Relaxed crystal structures

Sr2CuSi3 (Fmmm), relaxed in r2SCAN:
{"group": "Fmmm", "cell": {"a": 8.196, "b": 9.328, "c": 14.19}, "sites": [["Sr", "8f", 0.25, 0.25, 0.25], ["Sr", "8h", 0, 0.2454, 0], ["Cu", "8i", 0, 0, 0.3335], ["Si", "8i", 0, 0, 0.1678], ["Si", "16n", 0.2467, 0, 0.4162]]}

NdRhCu (Imma), relaxed in r2SCAN:
{"group": "Imma", "cell": {"a": 4.939, "b": 5.623, "c": 7.699}, "sites": [["Nd", "4e", 0, 0.25, 0.6213], ["Rh", "4a", 0, 0, 0], ["Cu", "4c", 0.25, 0.25, 0.25]]}

NdRhCu (Pnma), relaxed in r2SCAN:
{"group": "Pnma", "cell": {"a": 7.054, "b": 4.043, "c": 8}, "sites": [["Nd", "4c", 0.033, 0.25, 0.689], ["Cu", "4c", 0.1309, 0.25, 0.063], ["Rh", "4c", 0.2602, 0.25, 0.3839]]}

Sr2CuGa3 (Fmmm), relaxed in r2SCAN:
{"group": "Fmmm", "cell": {"a": 8.959, "b": 8.747, "c": 15.129}, "sites": [["Sr", "8f", 0.25, 0.25, 0.25], ["Sr", "8g", 0.2415, 0, 0], ["Cu", "8i", 0, 0, 0.1668], ["Ga", "8i", 0, 0, 0.331], ["Ga", "16m", 0, 0.2497, 0.0849]]}

CeCuAl4 (Cmcm), relaxed in r2SCAN:
{"group": "Cmcm", "cell": {"a": 4.132, "b": 15.833, "c": 6.672}, "sites": [["Ce", "4c", 0, 0.3883, 0.25], ["Cu", "4c", 0, 0.7283, 0.25], ["Al", "4a", 0, 0, 0], ["Al", "4c", 0, 0.578, 0.25], ["Al", "8f", 0, 0.1863, 0.0539]]}

TaNi5Cu2 (I4/mmm), relaxed in r2SCAN:
{"group": "I4/mmm", "cell": {"a": 3.631, "c": 13.908}, "sites": [["Ta", "2a", 0, 0, 0], ["Ni", "2b", 0, 0, 0.5], ["Ni", "8g", 0, 0.5, 0.1272], ["Cu", "4e", 0, 0, 0.2521]]}

LaIrCu (Imma), relaxed in r2SCAN:
{"group": "Imma", "cell": {"a": 5.018, "b": 5.68, "c": 7.723}, "sites": [["La", "4e", 0, 0.25, 0.6252], ["Ir", "4a", 0, 0, 0], ["Cu", "4c", 0.25, 0.25, 0.25]]}

LaIrCu (Pnma), relaxed in r2SCAN:
{"group": "Pnma", "cell": {"a": 7.186, "b": 4.116, "c": 8.02}, "sites": [["La", "4c", 0.0312, 0.25, 0.6888], ["Cu", "4c", 0.1326, 0.25, 0.0637], ["Ir", "4c", 0.2626, 0.25, 0.3841]]}
